Relaxed surfaces of CsTh2LaO6 (P21/m)

Miller indices refer to the conventional cell with roughly a = 6.8 Å, b = 3.9 Å, c = 12.5 Å, beta = 90.2°. A slab's termination, or an adsorbate's site, needn't be the most stable one. Unless it was free, the lattice is the bulk crystal's, which may come from another functional.

A (001) slab (2 Cs, 2 La, 12 O and 4 Th atoms), relaxed in r2SCAN:
20
Lattice="3.8836 0 0 0 6.7567 0 0 0 29.6528" pbc="T T F"
Cs 2.913 5.146 8.427
O 0.971 4.21 10.304
O 2.913 0.35 10.484
La 2.913 2.807 11.531
Th 0.971 6.201 11.609
O 0.971 1.687 12.31
O 2.913 5.061 12.414
O 2.913 2.798 14.008
O 0.971 6.212 13.99
Th 0.971 1.708 14.812
Th 2.913 5.049 14.841
O 0.971 3.958 15.645
O 2.913 0.544 15.663
O 0.971 1.696 17.239
O 2.913 5.07 17.343
Th 2.913 0.556 18.044
La 0.971 3.95 18.122
O 0.971 6.406 19.169
O 2.913 2.546 19.348
Cs 0.971 1.611 21.225

A (001) slab (4 Cs, 4 La, 24 O and 8 Th atoms), relaxed in r2SCAN with the first 26 atoms held:
40
Lattice="3.8836 0 0 0 6.7567 0 0 0 42.9095" pbc="T T F"
O 2.913 2.817 14.016
O 0.971 6.192 14.001
Th 0.971 1.692 14.802
Th 2.913 5.065 14.85
O 0.971 3.94 15.636
O 2.913 0.564 15.652
O 0.971 1.649 17.23
O 2.913 5.117 17.308
La 0.971 3.918 18.043
Th 2.913 0.579 18.053
O 2.913 2.645 19.222
O 0.971 6.366 19.219
Cs 2.913 5.064 21.447
Cs 0.971 1.709 21.463
O 2.913 0.407 23.691
O 0.971 4.128 23.688
La 2.913 2.855 24.867
Th 0.971 6.194 24.857
O 0.971 1.656 25.602
O 2.913 5.124 25.679
O 2.913 2.833 27.273
O 0.971 6.209 27.257
Th 0.971 1.708 28.059
Th 2.913 5.081 28.107
O 2.913 0.58 28.909
O 0.971 3.956 28.893
Cs 2.913 5.131 8.43
O 0.971 4.2 10.311
O 2.913 0.346 10.481
La 2.913 2.808 11.544
Th 0.971 6.194 11.604
O 0.971 1.675 12.318
O 2.913 5.065 12.408
O 0.971 1.708 30.502
O 2.913 5.098 30.591
Th 2.913 0.579 31.305
La 0.971 3.965 31.365
O 0.971 6.427 32.428
O 2.913 2.572 32.599
Cs 0.971 1.642 34.479
